Relaxed structures from a DFT study of interstitial O near the interface of amorphous Al2O3 on amorphous InGaZnO4

They can include metastable forms and reference structures, such as a clean host or a free molecule. Learned potentials proposed many of the starting structures, and made any amorphous part.

A periodic cell (Al52Ga20In20O158Zn20), relaxed in r2SCAN:
270
Lattice="11 0 0 0 11 0 0 0 25.6374" pbc="T T T"
O 7.543 9.478 0.227
O 0.33 9.925 0.227
Ga 8.361 3.761 0.294
In 2.527 3.854 0.465
O 5.668 7.137 0.64
Zn 3.58 0.547 0.736
Zn 7.056 0.297 0.805
Ga 5.707 5.222 0.892
O 9.111 5.324 1.017
In 9.414 9.119 0.991
O 5.787 3.198 1.14
In 3.597 7.541 1.117
In 0.047 6.149 1.171
O 1.431 7.743 1.162
O 3.872 5.282 1.396
O 9.047 2.668 1.639
O 0.373 0.977 1.726
O 3.065 2.188 1.713
Zn 10.964 2.912 1.662
O 3.354 9.826 1.675
Zn 1.449 9.661 1.876
O 0.97 4.466 2.168
O 8.717 10.671 2.366
O 5.915 0.443 2.464
O 6.796 5.396 2.486
O 9.572 7.656 2.518
Ga 5.781 2.285 2.687
Zn 8.659 5.907 2.924
Ga 10.295 0.318 3.047
O 4.179 7.572 3.147
Zn 4.071 4.725 3.277
Ga 2.781 2.026 3.522
Zn 8.858 2.924 3.536
O 0.336 9.76 3.517
In 4.183 9.808 3.611
O 5.943 5.174 3.677
O 0.808 6.697 3.696
O 4.49 2.821 3.949
O 7.073 2.475 4.008
Ga 10.591 8.05 4.021
O 9.717 4.597 4.114
Ga 0.868 4.829 4.079
In 7.279 10.879 4.098
O 2.893 0.377 4.283
O 1.425 2.956 4.309
Zn 2.623 7.111 4.258
In 5.944 7.191 4.416
O 5.987 9.263 4.41
O 9.97 1.433 4.474
O 2.84 5.204 4.628
O 7.939 6.719 4.957
O 2.843 8.804 5.14
Zn 1.523 10.22 5.079
O 8.681 9.965 5.37
Ga 5.809 2.562 5.559
Zn 0.186 2.707 5.747
O 6.401 0.823 5.827
O 10.533 8.067 5.842
In 8.653 4.848 5.951
O 0.666 4.873 6.094
O 4.923 6.746 6.187
In 9.648 0.467 6.412
In 2.698 4.172 6.493
In 8.516 8.15 6.53
O 4.164 2.51 6.596
O 6.808 3.9 6.621
O 0.684 10.751 6.73
O 9.584 2.825 6.914
Zn 0.203 6.551 6.886
Zn 2.819 0.982 7.038
In 3.761 8.259 6.966
O 1.5 2.505 7.224
Zn 5.625 5.39 7.345
O 4.057 10.378 7.302
O 9.191 6.217 7.492
In 6.262 10.805 7.613
O 1.663 7.708 7.664
O 6.947 8.789 7.75
Ga 0.74 9.34 7.937
O 8.348 0.451 8.049
O 3.974 4.608 8.151
In 7.941 2.57 8.347
O 6.006 1.879 8.632
Ga 4.355 2.744 8.574
O 10.055 9.091 8.691
In 0.117 3.161 8.782
O 3.297 1.186 9.096
O 4.2 8.291 9.058
Zn 8.285 5.603 9.167
O 6.188 5.928 9.183
Ga 3.824 10.22 9.238
O 1.916 9.803 9.365
O 10.835 1.227 9.526
O 9.139 3.871 9.514
Zn 2.214 7.644 9.626
In 6.313 8.17 9.666
O 5.65 10.393 9.779
In 9.299 10.925 9.928
Zn 1.563 0.626 10.021
O 1.64 3.932 9.965
Ga 4.707 5.269 10.224
Ga 9.969 7.964 10.216
O 8.27 7.193 10.322
O 4.516 3.403 10.397
O 0.463 6.958 10.408
Zn 6.061 1.247 10.548
O 8.002 1.47 10.545
O 3.226 6.401 10.703
Ga 2.832 3.026 11.167
O 9.793 9.443 11.357
In 1.207 5.36 11.581
O 2.115 1.424 11.666
In 9.083 2.808 11.688
O 3.37 9.345 11.805
O 5.451 5.927 11.907
Ga 4.229 7.5 11.938
Zn 7.518 6.302 12.03
O 5.887 8.495 11.978
O 10.861 3.717 12.103
O 5.186 1.212 12.243
O 8.115 4.545 12.402
Zn 4.981 10.32 12.405
O 2.807 4.258 12.507
O 10.103 1.135 12.808
Ga 0.933 1.279 13.056
Ga 9.802 8.957 13.134
O 8.306 7.761 13.253
Ga 2.277 9.105 13.302
Zn 4.343 4.918 13.38
O 0.55 8.255 13.427
O 3.277 7.325 13.479
Ga 5.9 2.047 13.678
O 0.568 5.573 13.652
O 7.759 2.196 13.767
Ga 6.69 8.455 13.782
Al 10.955 3.964 13.862
O 1.525 10.756 13.897
O 5.85 3.858 13.985
Al 7.737 4.063 14.056
O 6.246 10.206 14.071
O 0.99 2.614 14.31
O 9.501 9.936 14.633
Al 0.642 6.954 14.653
In 9.286 1.065 14.798
O 9.455 3.835 14.831
O 7.463 5.579 15.036
O 3.112 9.226 15.074
O 5.736 7.613 15.223
O 4.137 5.694 15.332
Al 3.656 7.504 15.305
O 5.311 1.458 15.373
O 10.216 7.227 15.63
Al 1.951 10.437 15.635
O 1.986 6.762 15.729
Al 6.179 10.94 15.675
O 3.067 3.399 15.837
Al 5.828 5.687 15.829
Al 1.39 2.528 16.081
Al 2.482 5.052 16.104
Al 8.648 6.482 16.05
Al 9.842 8.967 16.098
O 7.821 0.301 16.23
O 2.241 1.001 16.293
O 10.535 1.872 16.419
Al 4.591 2.758 16.416
O 0.7 4.26 16.37
O 8.191 8.236 16.366
O 0.491 9.654 16.376
Al 9.85 3.573 16.669
O 5.751 4.092 16.768
O 5.537 9.757 16.801
Al 6.515 8.217 16.933
O 8.079 2.788 17.221
O 8.924 5.13 17.192
O 3.97 7.678 17.285
O 6.645 6.388 17.368
Al 7.289 4.298 17.615
O 2.744 10.172 17.7
Al 7.912 1.141 17.782
O 4.304 1.922 17.931
O 2.603 5.222 17.872
Al 4.204 9.316 17.859
Al 2.641 1.046 18.146
O 1.539 2.531 18.1
Al 1.002 9.576 18.084
Al 2.763 6.885 18.341
O 10.29 3.477 18.524
Al 1.139 4.314 18.491
O 10.187 9.077 18.541
O 1.391 7.944 18.571
O 6.499 0.526 18.66
Al 10.902 1.785 18.712
O 6.755 8.496 18.716
O 9.338 0.799 18.763
O 0.11 5.743 18.846
O 0.869 0.177 18.865
Al 7.21 6.778 19.141
Al 9.466 5.029 19.21
O 7.467 4.719 19.325
O 8.945 6.818 19.341
Al 10.703 7.421 19.266
Al 5.125 1.5 19.476
O 4.57 9.339 19.644
Al 9.502 10.286 19.661
Al 6.402 9.96 19.797
O 3.351 0.877 19.9
O 3.479 6.753 19.953
O 1.863 4.251 20.294
O 5.965 6.378 20.352
O 0.451 1.887 20.498
O 5.995 2.783 20.464
O 8.014 10.164 20.523
Al 0.998 0.173 20.745
Al 4.863 7.755 20.748
Al 6.166 4.607 20.767
O 5.58 0.335 20.89
O 9.783 4.7 20.944
O 2.098 9.738 20.867
Al 2.955 5.454 21.018
O 0.127 7.455 20.996
Al 3.782 10.467 20.964
O 10.465 10.341 21.099
Al 1.331 3.016 21.447
O 6.225 8.759 21.473
O 4.388 4.562 21.62
Al 6.597 1.633 21.827
Al 0.083 5.762 21.805
Al 1.692 8.146 21.769
O 3.642 8.217 22.028
O 1.855 6.262 22.145
Al 7.614 9.599 22.148
O 8.271 2.309 22.247
O 7.217 4.835 22.275
Al 8.888 4.144 22.369
O 2.712 2.452 22.494
O 1.032 0.426 22.568
O 0.47 3.974 22.625
O 3.895 10.919 22.784
Al 4.159 3.373 22.917
Al 10.636 10.215 22.886
O 6.999 0.08 23.026
O 9.084 9.06 23.011
O 5.616 2.378 23.141
O 9.834 5.918 23.115
Al 2.501 0.855 23.32
O 0.799 8.828 23.278
O 5.056 6.385 23.632
Al 4.165 7.855 23.646
Al 6.631 5.747 23.671
Al 9.319 7.442 23.778
Al 5.37 10.786 23.781
Al 8.711 1.695 23.872
O 10.018 0.521 24.201
O 9.336 3.517 24.182
O 7.609 7.149 24.209
Al 0.109 3.982 24.314
O 5.366 9.076 24.258
O 4.078 3.48 24.694
O 2.86 8.012 24.793
O 2.189 0.594 24.998
Al 5.718 2.562 25.026
Al 1.08 8.396 25.016
O 6.762 4.585 25.053
O 7.524 1.939 25.19
O 1.066 5.17 25.184
O 10.314 7.673 25.234
Al 6.564 8.195 25.214
O 5.215 0.765 25.268
O 0.592 2.615 25.35
Al 0.464 0.766 25.499

A periodic cell (Al104Ga40In40O317Zn40, charge +2), relaxed in HSE06:
541
Lattice="11 11 0 -11 11 0 0 0 25.6374" pbc="T T T"
O -3.43 9.49 0.211
O 0.266 9.9 0.234
Ga -2.633 14.691 0.191
Ga -2.725 3.733 0.329
O 7.562 9.414 0.258
O 0.289 20.938 0.26
In 2.522 3.88 0.45
O 5.602 7.142 0.537
In 2.62 14.915 0.472
Zn 6.863 11.178 0.645
O -5.27 7.206 0.665
Zn -4.047 11.26 0.711
Zn 3.539 11.509 0.652
Zn -7.442 11.562 0.677
Ga -5.313 16.251 0.822
O -1.785 16.258 0.78
In -7.385 7.517 1.039
In -1.606 9.092 1.029
In 0.123 17.127 1.02
In -1.577 20.077 1.048
O -2.014 5.303 1.107
In 3.566 7.55 1.095
O 1.394 7.701 1.133
O -5.192 14.224 1.125
Ga 5.694 16.302 1.06
O 1.446 18.745 1.099
In -0.066 6.148 1.165
O 5.857 14.181 1.174
O 3.849 16.392 1.254
O 3.874 5.279 1.411
O -1.97 2.656 1.645
O 3.323 9.768 1.589
O -7.637 9.854 1.617
O 3.07 13.177 1.615
Zn -0.065 13.907 1.579
Zn -0.072 2.901 1.667
O 0.347 11.973 1.703
O -7.952 13.22 1.67
O -1.995 13.723 1.658
O 0.374 0.973 1.774
Zn 1.435 9.646 1.839
Zn -9.517 9.653 1.846
O 0.963 15.448 2.127
O 0.867 4.49 2.221
O 5.753 11.245 2.294
O -5.108 11.409 2.397
O -4.201 16.571 2.385
O -1.392 7.575 2.508
O -2.243 10.62 2.455
O -1.294 18.499 2.465
O 8.823 10.492 2.568
Ga 5.805 13.053 2.565
Ga -5.186 13.236 2.615
Zn -2.266 16.732 2.605
O -4.635 5.531 2.856
Zn -2.566 5.778 2.949
O 4.284 7.627 3.107
O -6.736 7.678 3.059
Ga -0.67 11.323 3.062
Ga 10.374 11.271 3.142
Zn 4.247 4.74 3.275
Ga 2.857 13.008 3.411
In -6.762 9.844 3.515
O 0.364 9.759 3.497
In 4.3 9.864 3.451
Ga -8.219 13.003 3.463
O 0.419 20.681 3.515
Zn -2.188 2.799 3.56
Zn -2.178 13.884 3.574
O -4.892 16.291 3.624
O 0.952 6.75 3.741
O 1.087 17.671 3.669
O 7.133 12.959 3.854
O 4.606 13.634 3.882
O -6.478 13.786 3.886
Ga 1.298 15.83 3.945
Ga -0.236 18.917 3.93
Ga 1.134 4.896 4.036
Ga -0.344 8.031 3.965
O -3.934 13.277 3.977
O -1.502 15.635 4.047
Zn 4.993 15.626 3.99
In -3.677 10.93 4.102
O 2.909 11.332 4.093
In -4.994 7.286 4.229
O -8.102 11.346 4.177
O -1.683 4.502 4.268
Zn 2.778 7.167 4.287
O -4.968 9.338 4.342
In 7.446 10.85 4.259
O 1.621 13.972 4.33
Zn 2.885 18.068 4.262
O 1.578 3.003 4.386
O 6.041 9.356 4.412
O -0.93 1.414 4.545
In 5.979 7.294 4.473
O -0.939 12.463 4.49
O 2.993 5.229 4.603
O 3.188 16.133 4.567
O -3.105 6.859 4.947
Zn 1.599 10.219 5.019
O -8.031 8.791 5.13
O 2.955 8.869 5.124
Zn -9.398 10.142 5.052
O -3.149 18.001 5.268
O -2.314 10.065 5.458
Ga -5.374 13.384 5.482
Ga 5.739 13.356 5.513
O 6.201 15.164 5.512
Zn 0.041 2.873 5.671
O 8.808 10.09 5.675
Zn 0.223 13.809 5.7
O -0.427 18.919 5.717
O -0.434 8.15 5.768
In -2.216 16.26 5.824
O 0.706 4.883 5.941
O -4.598 11.784 5.863
O 0.786 15.866 5.892
In -2.761 4.977 5.956
O 6.607 11.841 6.034
O -5.929 6.809 6.094
O 4.866 6.86 6.174
O -4.785 15.006 6.349
In 2.667 4.005 6.353
In 2.797 15.026 6.361
In -2.434 8.209 6.516
In -1.232 11.457 6.476
O -6.946 13.324 6.553
O 4.163 13.326 6.58
Zn 0.212 6.568 6.731
O 0.802 10.716 6.732
In 9.783 11.519 6.748
O -10.156 10.702 6.75
O -3.43 14.833 6.78
Zn 0.392 17.526 6.809
In -2.272 19.287 6.761
In -7.094 8.267 6.933
In 3.779 8.377 6.972
O -1.332 2.596 7.096
Zn -8.301 11.913 7.097
Zn 2.8 11.936 7.149
O -1.143 13.496 7.102
O 1.417 2.499 7.189
O 1.556 13.518 7.211
O -6.885 10.365 7.295
Zn -5.368 5.393 7.392
Zn 5.363 5.54 7.434
O -1.677 6.336 7.361
O 4.148 10.408 7.37
O -1.58 17.204 7.544
O 1.705 7.703 7.635
In -4.676 10.789 7.635
O 1.791 18.677 7.62
O -3.59 4.444 7.796
O -4.001 8.784 7.772
In 6.421 10.841 7.809
O 7.044 8.816 7.896
Ga 0.857 20.283 7.943
O 3.83 4.489 8.013
Ga 0.809 9.32 7.963
O 3.974 15.514 7.996
O -2.596 11.352 8.113
O 8.454 11.419 8.419
In -2.904 13.451 8.438
Ga -6.626 13.723 8.509
O -0.851 19.88 8.485
O -4.926 12.937 8.605
In 8.053 13.588 8.573
Ga 4.388 13.741 8.553
O -0.85 9.088 8.74
O 6.053 12.917 8.672
In 0.218 3.06 8.82
In 0.206 14.017 8.804
Zn -2.508 5.572 9.014
O -6.796 8.322 9.036
O 4.27 8.289 9.056
O -7.67 12.165 9.083
O 3.334 12.191 9.15
Zn -2.563 16.537 9.148
Ga -7.126 10.208 9.194
O -4.84 16.882 9.197
O -5.072 6.113 9.297
Ga 3.898 10.21 9.27
O -9.036 9.76 9.382
O 2.003 9.764 9.368
O -0.047 1.082 9.456
O -1.751 14.818 9.52
Zn 2.268 7.541 9.588
O -0.07 12.115 9.592
Zn 2.259 18.594 9.608
O -1.561 3.872 9.653
In 6.337 8.126 9.711
In -4.706 8.15 9.654
O -5.304 10.402 9.751
O 5.671 10.427 9.884
O 1.629 3.915 10.047
In -1.637 10.883 9.986
O 1.604 14.921 10
Zn 1.654 11.53 10.123
Zn -9.339 11.554 10.086
Ga -1.02 18.96 10.107
O -2.672 7.103 10.25
Ga -0.991 7.918 10.232
O -6.477 14.412 10.345
O -2.697 18.129 10.283
Ga 4.813 5.246 10.383
O 0.517 6.931 10.444
O 4.484 14.45 10.377
Ga 4.699 16.306 10.391
O 0.462 17.95 10.397
In 9.385 11.238 10.462
Zn -4.886 12.256 10.521
Zn 6.017 12.363 10.587
O -2.919 12.461 10.559
O 3.332 6.396 10.708
O 7.956 12.744 10.684
O 3.215 17.431 10.778
Ga 2.866 3.047 11.176
Ga 2.82 14.044 11.179
O -1.242 20.392 11.294
O -1.243 9.385 11.377
In 1.145 16.339 11.603
In -1.856 3.069 11.735
In 1.174 5.321 11.658
O -8.83 12.436 11.681
O 2.147 12.435 11.704
O 3.397 9.342 11.84
O -7.605 9.368 11.849
In -1.866 13.761 11.792
O 5.511 5.928 12.001
Zn -3.501 6.382 12.008
Ga -6.773 7.523 11.998
Ga 4.242 7.512 11.966
O -5.092 8.483 11.963
O 5.912 8.475 11.951
O -5.577 5.939 12.051
Zn -3.4 17.283 12.058
O -5.748 12.221 12.218
O -0.116 14.679 12.224
O -0.058 3.699 12.326
O 5.204 12.233 12.29
Zn -6.007 10.337 12.426
Zn 5.003 10.336 12.395
O -2.886 15.501 12.393
O -0.906 1.038 12.514
O 2.847 4.271 12.517
O -2.904 4.656 12.475
O 2.803 15.284 12.503
O -0.882 12.056 12.83
Ga 0.901 1.261 12.984
Ga 0.944 12.256 13.069
Ga -1.185 19.932 13.095
Ga -1.201 8.979 13.188
O -2.69 18.778 13.233
O -2.705 7.801 13.268
Ga -8.72 9.114 13.325
Ga 2.295 9.098 13.33
Zn 4.357 4.914 13.442
O 0.542 19.265 13.416
O 3.288 7.325 13.497
O 0.547 8.286 13.459
Zn 4.324 15.891 13.455
O 3.256 18.37 13.521
O 0.535 16.607 13.631
O 0.575 5.632 13.678
Ga -5.073 13.034 13.684
Ga 5.946 13.043 13.716
O -3.216 13.172 13.749
Ga -4.319 8.461 13.813
Ga 6.692 8.451 13.781
O 7.81 13.215 13.771
O 1.57 10.748 13.905
O -9.513 10.751 13.875
O -5.126 14.839 14.011
O 5.866 14.842 14.029
Al 0.031 14.979 14.017
Al 0.046 4.018 14.131
Al -3.276 4.104 14.104
O -4.78 10.205 14.088
O 6.258 10.198 14.07
Al -3.25 15.05 14.061
O 0.859 2.441 14.343
O 1.01 13.545 14.325
O 9.508 9.989 14.555
Al 0.631 17.969 14.647
Al 0.636 7 14.695
O -1.498 9.941 14.699
In -1.703 12.062 14.829
In 9.297 12.098 14.779
O -1.566 14.787 14.838
O -1.594 3.841 14.878
O -3.522 16.582 15.023
O -3.556 5.608 15.084
O -7.922 9.248 15.105
O 3.136 9.22 15.09
O -5.275 7.628 15.248
O 5.745 7.602 15.212
Al -7.376 7.522 15.336
Al 3.659 7.5 15.323
O 4.138 5.689 15.35
O -5.699 12.463 15.365
O 5.336 12.459 15.395
O 4.118 16.712 15.351
Al 1.982 10.439 15.645
Al -9.096 10.451 15.626
O -0.815 18.259 15.592
O -0.791 7.244 15.678
Al -4.842 10.946 15.691
Al 6.191 10.934 15.679
O 1.959 17.771 15.735
O 3.055 3.393 15.806
O 1.993 6.774 15.751
O 3.079 14.413 15.835
Al -5.158 16.684 15.818
Al -5.192 5.719 15.863
O 0.67 4.261 16.039
Al -1.182 19.999 16.021
Al 1.378 2.514 16.078
Al 2.452 5.043 16.081
Al -2.367 6.508 16.085
Al 1.416 13.53 16.078
O 0.668 15.269 16.112
Al 2.447 16.055 16.093
Al -2.371 17.506 16.063
Al -1.152 8.978 16.184
O -3.207 11.339 16.229
O 7.833 11.325 16.217
O 8.182 8.278 16.335
O -8.784 11.996 16.304
O 2.261 12.005 16.303
O -2.825 8.249 16.395
O 0.524 9.65 16.364
Al -6.416 13.769 16.406
Al 4.599 13.773 16.422
O 0.441 20.681 16.375
O -0.513 1.88 16.468
O -0.455 12.875 16.464
Al -1.23 3.567 16.691
Al -1.15 14.585 16.659
O 5.537 9.747 16.788
O -5.481 9.763 16.816
O -5.247 15.101 16.771
O 5.734 15.119 16.79
Al 6.515 8.222 16.924
Al -4.5 8.229 16.957
O -2.09 5.151 17.223
O -2.908 13.813 17.237
O -2.056 16.147 17.184
O -7.059 7.679 17.29
O 3.97 7.66 17.293
O 8.05 13.819 17.263
O -4.311 17.395 17.337
O -4.373 6.4 17.401
Al -3.739 4.34 17.644
Al -3.702 15.32 17.607
O -8.288 10.175 17.708
O 2.759 10.172 17.694
Al -3.11 12.167 17.783
Al 7.896 12.154 17.779
O 2.506 5.205 17.853
Al -6.83 9.322 17.853
Al 4.208 9.303 17.851
O -6.726 12.935 17.916
O 4.305 12.945 17.935
O 2.526 16.223 17.858
O 1.519 2.585 18.049
Al 1.025 9.587 18.066
Al -8.385 12.052 18.14
Al 2.651 12.063 18.137
O 1.547 13.577 18.058
Al 0.972 20.589 18.087
Al 2.73 6.873 18.322
Al 2.73 17.883 18.341
O -0.689 3.52 18.5
O -0.833 9.091 18.465
O -0.669 14.518 18.495
Al 1.143 4.304 18.649
O 1.374 7.952 18.566
O 6.484 11.527 18.645
Al -0.105 12.79 18.625
Al 1.159 15.309 18.626
O 1.375 18.956 18.571
O -0.803 20.102 18.589
Al -0.124 1.798 18.656
O -4.274 8.503 18.735
O 6.732 8.49 18.704
O -4.523 11.552 18.654
O -1.671 11.811 18.735
O -10.143 11.217 18.835
O 0.871 11.195 18.819
O 9.316 11.824 18.765
O 0.112 5.749 18.887
O 0.131 16.754 18.907
Al -3.789 17.783 19.136
Al -1.552 5.059 19.214
Al -3.799 6.794 19.167
Al -1.53 16.054 19.199
O -2.058 6.848 19.335
Al -0.304 7.439 19.26
O -3.536 15.746 19.312
O -2.054 17.833 19.313
Al -0.302 18.446 19.285
O -3.54 4.755 19.352
Al -5.906 12.514 19.457
Al 5.126 12.513 19.473
O 4.556 9.342 19.635
O -6.456 9.361 19.633
Al -1.516 10.294 19.616
Al 9.486 10.314 19.663
Al -4.624 9.98 19.793
Al 6.384 9.962 19.791
O 3.455 6.737 19.934
O -7.667 11.893 19.886
O 3.344 11.889 19.88
O 3.483 17.741 19.939
O 5.948 6.388 20.329
O 1.909 15.238 20.323
O 0.45 1.93 20.447
O 1.865 4.244 20.351
O -5.035 6.4 20.388
O 0.459 12.906 20.434
O -5.042 13.812 20.43
O -2.998 10.179 20.488
O 7.996 10.161 20.501
O 5.998 13.801 20.461
Al -6.147 7.779 20.73
Al 4.846 7.761 20.733
Al -10.029 11.214 20.72
Al 0.976 11.188 20.699
Al -4.85 15.625 20.748
O 2.077 9.75 20.842
Al 6.161 15.628 20.806
O -1.233 4.717 20.944
O -8.943 9.771 20.855
Al -7.253 10.472 20.948
Al 3.758 10.476 20.93
O -5.437 11.364 20.883
O 5.573 11.35 20.879
O -1.229 15.712 20.93
Al 2.946 5.476 21.046
O 0.112 7.477 20.989
O -0.545 10.333 21.044
Al 2.965 16.476 21.048
O 0.096 18.488 21.015
O -0.565 21.404 21.099
Al 1.325 13.995 21.443
Al 1.294 3.001 21.491
O -4.801 8.812 21.455
O 6.207 8.773 21.453
O 4.376 4.579 21.624
O 4.386 15.571 21.65
Al 0.055 5.783 21.797
Al 1.673 8.162 21.759
Al -4.427 12.672 21.774
Al 6.613 12.654 21.811
Al 0.066 16.778 21.801
Al 1.66 19.18 21.762
O 3.613 8.212 22.006
O -7.378 8.261 21.992
O 1.819 6.27 22.148
Al -3.394 9.623 22.116
Al 7.604 9.606 22.126
O 1.836 17.295 22.126
O -2.758 13.31 22.174
O -3.792 15.836 22.242
O -3.805 4.847 22.324
O 8.276 13.34 22.257
Al -2.128 15.129 22.334
Al -2.119 4.189 22.395
O 0.99 11.447 22.514
O -9.998 11.5 22.534
O 2.698 13.437 22.489
O -8.308 13.476 22.521
O 0.416 3.962 22.649
O 0.465 14.979 22.59
O 3.855 10.916 22.741
Al -0.386 10.211 22.839
O -7.129 10.944 22.763
Al 4.155 14.341 22.903
Al -6.852 14.387 22.908
Al -0.387 21.264 22.875
O -1.935 9.055 22.963
O 9.07 9.08 22.996
O -3.97 11.124 23.009
O 7 11.09 22.995
O -1.193 5.926 23.1
O -5.403 13.383 23.116
O 5.616 13.365 23.121
O -1.169 16.934 23.105
O 0.774 8.839 23.269
Al 2.456 11.836 23.288
Al -8.528 11.863 23.307
O 0.787 19.896 23.267
O 5.068 6.428 23.569
O -5.951 6.471 23.63
Al -6.833 7.938 23.613
Al 4.154 7.882 23.628
Al -4.371 16.762 23.626
Al -4.412 5.76 23.723
Al -5.629 10.844 23.721
Al 5.35 10.821 23.691
Al -1.708 7.454 23.754
Al -2.347 12.63 23.781
Al -1.68 18.46 23.756
Al 8.703 12.724 23.878
O -1.026 11.482 24.141
O -1.681 14.476 24.093
O -1.697 3.538 24.229
O -3.4 7.161 24.198
O -5.611 9.143 24.228
O 5.366 9.116 24.221
O 10.009 11.546 24.204
O -3.39 18.152 24.18
Al 0.076 3.954 24.339
Al 0.101 14.922 24.274
O 4.085 14.443 24.67
O -6.921 14.52 24.685
O 2.837 8.001 24.769
O 2.862 19.106 24.755
Al 1.047 8.379 25.004
O 2.124 11.534 24.951
O -8.856 11.579 24.976
Al -5.278 13.611 24.993
Al 5.714 13.602 25.018
O -4.267 15.576 25.002
Al 1.079 19.461 24.994
O -4.301 4.62 25.125
O -3.479 12.948 25.147
O 1.113 16.079 25.127
O 1.01 5.139 25.235
O -0.725 7.656 25.224
Al -4.433 8.224 25.182
Al 6.551 8.195 25.158
O -5.793 11.807 25.226
O 5.184 11.773 25.196
O 7.495 12.931 25.176
O -0.679 18.701 25.208
O 0.501 13.555 25.309
O 0.579 2.606 25.382
Al 0.436 0.766 25.524
Al 0.409 11.735 25.467
